Relaxed crystal structures

K2CdZnF6 (P4/mmm), relaxed in r2SCAN:
{"group": "P4/mmm", "cell": {"a": 5.935, "c": 4.263}, "sites": [["K", "2e", 0, 0.5, 0.5], ["Cd", "1a", 0, 0, 0], ["Zn", "1c", 0.5, 0.5, 0], ["F", "1b", 0, 0, 0.5], ["F", "1d", 0.5, 0.5, 0.5], ["F", "4j", 0.2626, 0.2626, 0]]}

K2CdZnF6 (Fm-3m), relaxed in r2SCAN:
{"group": "Fm-3m", "cell": {"a": 8.421}, "sites": [["K", "8c", 0.25, 0.25, 0.25], ["Cd", "4a", 0, 0, 0], ["Zn", "4b", 0.5, 0.5, 0.5], ["F", "24e", 0.2609, 0, 0]]}
